Relaxed surfaces of Hf3Sc2N4 (C2/m)

Miller indices refer to the conventional cell with roughly a = 10.6 Å, b = 3.2 Å, c = 7.8 Å, beta = 119.5°. A slab's termination, or an adsorbate's site, needn't be the most stable one. Unless it was free, the lattice is the bulk crystal's, which may come from another functional.

A (31-2) slab with Hf3N2Sc2 beyond the crystal's formula (Hf30N38Sc20), relaxed in r2SCAN:
88
Lattice="7.1824 0 0 0.1427 14.1377 0 0 0 24.2299" pbc="T T F"
N 6.545 9.181 7.441
N 6.496 2.119 7.465
N 3.683 3.516 7.54
N 5.123 6.379 7.513
Hf 4.542 8.433 7.534
N 5.185 13.454 7.536
Hf 4.446 1.494 7.567
Sc 1.46 2.884 7.628
N 0.769 4.96 7.596
Sc 2.984 5.576 7.636
Sc 1.458 9.894 7.6
N 0.795 12.025 7.576
Sc 3.009 12.805 7.629
Hf 5.798 4.238 7.694
Hf 7.193 7.016 7.684
Hf 5.914 11.334 7.68
Hf 7.222 14.126 7.684
Hf 6.505 2.129 9.797
N 1.475 2.836 9.818
N 5.823 4.267 9.808
N 2.922 5.662 9.843
N 0.081 7.055 9.841
Hf 2.19 7.786 9.849
Hf 6.548 9.191 9.76
N 1.533 9.901 9.828
N 5.877 11.333 9.819
Hf 0.841 12.009 9.848
N 7.314 14.133 9.84
Hf 2.089 0.694 9.886
Sc 3.638 3.542 9.868
Hf 0.793 4.942 9.873
Sc 5.102 6.353 9.88
Sc 3.71 10.611 9.879
N 2.974 12.732 9.851
Sc 5.145 13.422 9.874
Hf 1.516 2.845 12.032
Hf 1.576 9.918 12.024
N 2.15 0.71 12.117
N 3.632 3.55 12.113
Sc 5.785 4.278 12.113
N 0.799 4.961 12.097
Hf 2.94 5.666 12.117
N 5.073 6.38 12.133
Sc 0.084 7.055 12.122
N 2.243 7.787 12.107
N 3.682 10.611 12.123
Sc 5.841 11.342 12.108
N 0.852 12.018 12.097
Hf 2.985 12.732 12.113
N 5.126 13.436 12.133
Sc 7.322 14.12 12.117
Hf 4.266 1.415 12.198
Hf 4.349 8.48 12.206
Hf 3.693 3.566 14.344
Sc 0.823 12.045 14.35
Sc 2.144 0.718 14.362
N 4.307 1.424 14.411
Hf 6.46 2.131 14.433
N 5.793 4.264 14.39
Sc 0.78 4.975 14.356
N 2.951 5.666 14.378
Hf 5.084 6.389 14.382
N 7.231 7.064 14.411
Sc 2.215 7.787 14.351
N 4.392 8.496 14.402
Hf 3.735 10.612 14.381
N 5.844 11.343 14.389
N 3.003 12.736 14.387
Hf 5.132 13.456 14.357
N 7.284 14.131 14.422
Hf 6.559 9.207 14.47
Hf 7.167 0.022 16.536
Hf 5.885 4.272 16.546
Hf 5.914 11.382 16.546
Sc 4.322 1.376 16.602
Sc 2.916 5.593 16.601
Hf 7.193 7.064 16.55
Sc 4.467 8.504 16.63
Sc 2.941 12.821 16.594
N 5.156 13.438 16.634
N 2.1 0.744 16.69
Hf 1.337 2.766 16.663
N 0.74 4.944 16.694
N 5.13 6.373 16.654
Hf 1.382 9.965 16.696
N 0.801 12.019 16.717
N 6.468 2.141 16.765
N 6.562 9.217 16.789

A (31-2) slab with Hf3N2Sc2 beyond the crystal's formula (Hf15N18Sc10), relaxed in r2SCAN:
43
Lattice="7.0692 0 0 -0.0725 7.182 0 0 0 24.2299" pbc="T T F"
N 0.643 5.053 7.507
N 4.883 6.461 7.453
N 2.12 0.691 7.581
Sc 4.234 1.358 7.605
Sc 1.34 2.872 7.636
Hf 5.643 4.457 7.554
Hf 2.741 5.809 7.68
Hf -0.047 7.107 7.692
N 4.221 1.435 9.833
N 2.747 5.777 9.826
Hf 4.881 6.453 9.771
N 0.01 0.002 9.858
Hf 2.118 0.729 9.853
Hf 6.336 2.097 9.85
N 1.379 2.853 9.853
Sc 3.489 3.614 9.88
Sc 0.665 5.023 9.866
Hf 4.205 1.483 12.023
Sc 0.019 0.005 12.122
N 2.109 0.742 12.101
N 6.33 2.157 12.11
Hf 1.376 2.869 12.115
N 3.49 3.582 12.12
N 0.642 4.997 12.129
Sc 2.732 5.733 12.108
Hf 5.615 4.256 12.207
Sc 6.331 2.125 14.35
Sc 2.086 0.716 14.363
N 1.372 2.886 14.377
Hf 3.484 3.642 14.38
N 5.599 4.303 14.396
Hf 0.633 5.01 14.376
N 2.741 5.737 14.372
N -0.068 7.144 14.403
Hf 4.867 6.468 14.459
Hf 2.726 5.814 16.538
Hf -0.062 7.111 16.55
Sc 1.411 2.867 16.594
Sc 5.586 4.381 16.625
N 0.631 5.048 16.649
N 2.108 0.685 16.723
Hf 4.178 1.282 16.676
N 4.865 6.46 16.776
